Relaxed structures: Al0.8125Ga0.1875Sb/AlAs0.0625Sb0.9375 on InAs(110)

Each layer is strained to the substrate's lattice, and an alloy is one quasirandom cell.

A superlattice of the two layers (Al58As2Ga6Sb62), relaxed in r2SCAN:
128
Lattice="8.6069 0 0 0 12.172 0 0 0 34.9717" pbc="T T T"
Al 0 0.007 1.08
Al 4.304 0.01 1.105
Sb 2.155 4.562 1.102
Sb 6.452 4.561 1.104
Al 0 6.1 1.106
Al 4.304 6.108 1.092
Sb 2.155 10.638 1.1
Sb 6.453 10.637 1.099
Sb 0 1.518 3.278
Sb 4.303 1.507 3.303
Al 2.157 3.056 3.293
Al 6.449 3.054 3.299
Sb 4.304 7.592 3.302
Sb 8.606 7.604 3.299
Al 2.156 9.139 3.299
Al 6.451 9.139 3.298
Ga 4.306 0.012 5.486
Al 8.604 0.021 5.479
Sb 2.157 4.564 5.482
Sb 6.45 4.558 5.494
Ga 4.306 6.09 5.485
Al 8.606 6.099 5.488
Sb 2.156 10.656 5.485
Sb 6.45 10.652 5.482
Sb 4.308 1.514 7.667
Sb 8.599 1.524 7.674
Al 2.154 3.057 7.67
Ga 6.447 3.052 7.671
Sb 0 7.605 7.675
Sb 4.303 7.594 7.666
Al 2.156 9.142 7.67
Al 6.451 9.14 7.67
Al 4.307 0.011 9.865
Al 8.604 0.016 9.871
Sb 6.453 4.547 9.859
Sb 2.153 4.553 9.867
Al 4.305 6.092 9.864
Al 8.605 6.093 9.863
Sb 2.153 10.645 9.865
Sb 6.454 10.64 9.866
Sb 0 1.516 12.075
Sb 4.303 1.507 12.065
Al 2.157 3.055 12.064
Al 6.449 3.053 12.063
Sb 4.305 7.593 12.065
Sb 8.605 7.602 12.056
Al 2.155 9.141 12.062
Al 6.451 9.14 12.062
Ga 4.305 0.009 14.247
Sb 2.158 4.57 14.248
Al 8.605 6.102 14.249
Al 8.603 0.015 14.275
Sb 6.448 4.563 14.256
Ga 4.306 6.099 14.255
Sb 6.448 10.647 14.253
Sb 2.157 10.651 14.254
Sb 4.308 1.513 16.424
Ga 6.45 3.048 16.426
Al 2.152 3.053 16.429
Sb 0 7.607 16.436
Al 2.151 9.148 16.447
Al 6.456 9.147 16.448
Sb 8.599 1.522 16.475
Sb 4.303 7.589 16.456
Al 4.306 0.007 18.62
Sb 2.133 4.518 18.64
Sb 6.473 4.512 18.628
Al 4.305 6.045 18.638
Al 8.605 6.081 18.611
Sb 2.129 10.68 18.634
Sb 6.479 10.676 18.637
Al 8.605 0.099 18.745
As 0 1.516 20.814
Sb 4.304 1.524 20.796
Al 2.045 2.956 20.802
Al 6.563 2.955 20.796
Sb 0 7.597 20.793
Sb 4.304 7.596 20.795
Al 2.152 9.138 20.795
Al 6.455 9.138 20.797
Al 0 0.091 22.877
Al 4.304 0.005 22.971
Sb 2.135 4.526 22.957
Sb 6.472 4.526 22.954
Al 0 6.088 22.977
Al 4.304 6.062 22.963
Sb 2.13 10.671 22.962
Sb 6.477 10.672 22.962
Sb 0 1.503 25.159
Sb 4.304 1.514 25.158
Al 2.145 3.047 25.159
Al 6.463 3.047 25.157
Sb 0 7.6 25.159
Sb 4.304 7.6 25.158
Al 2.137 9.161 25.159
Al 6.471 9.161 25.159
Al 4.304 0.006 27.346
Al 0 6.087 27.34
Al 0 0.091 27.442
Sb 2.135 4.526 27.361
Sb 6.472 4.526 27.36
Al 4.304 6.062 27.353
Sb 2.131 10.673 27.356
Sb 6.477 10.673 27.356
As 0 1.518 29.504
Sb 4.304 1.524 29.521
Al 2.045 2.957 29.517
Al 6.563 2.957 29.517
Sb 0 7.598 29.522
Sb 4.304 7.595 29.519
Al 2.153 9.136 29.519
Al 6.455 9.136 29.519
Al 0 0.096 31.569
Al 4.304 0.007 31.696
Sb 2.133 4.52 31.678
Sb 6.475 4.52 31.678
Al 0 6.084 31.702
Al 4.304 6.052 31.679
Sb 2.129 10.676 31.679
Sb 6.479 10.676 31.678
Sb 0 1.505 33.844
Sb 4.304 1.515 33.888
Al 2.147 3.051 33.886
Al 6.461 3.05 33.887
Sb 0 7.599 33.883
Sb 4.304 7.603 33.854
Al 2.143 9.153 33.868
Al 6.465 9.153 33.867
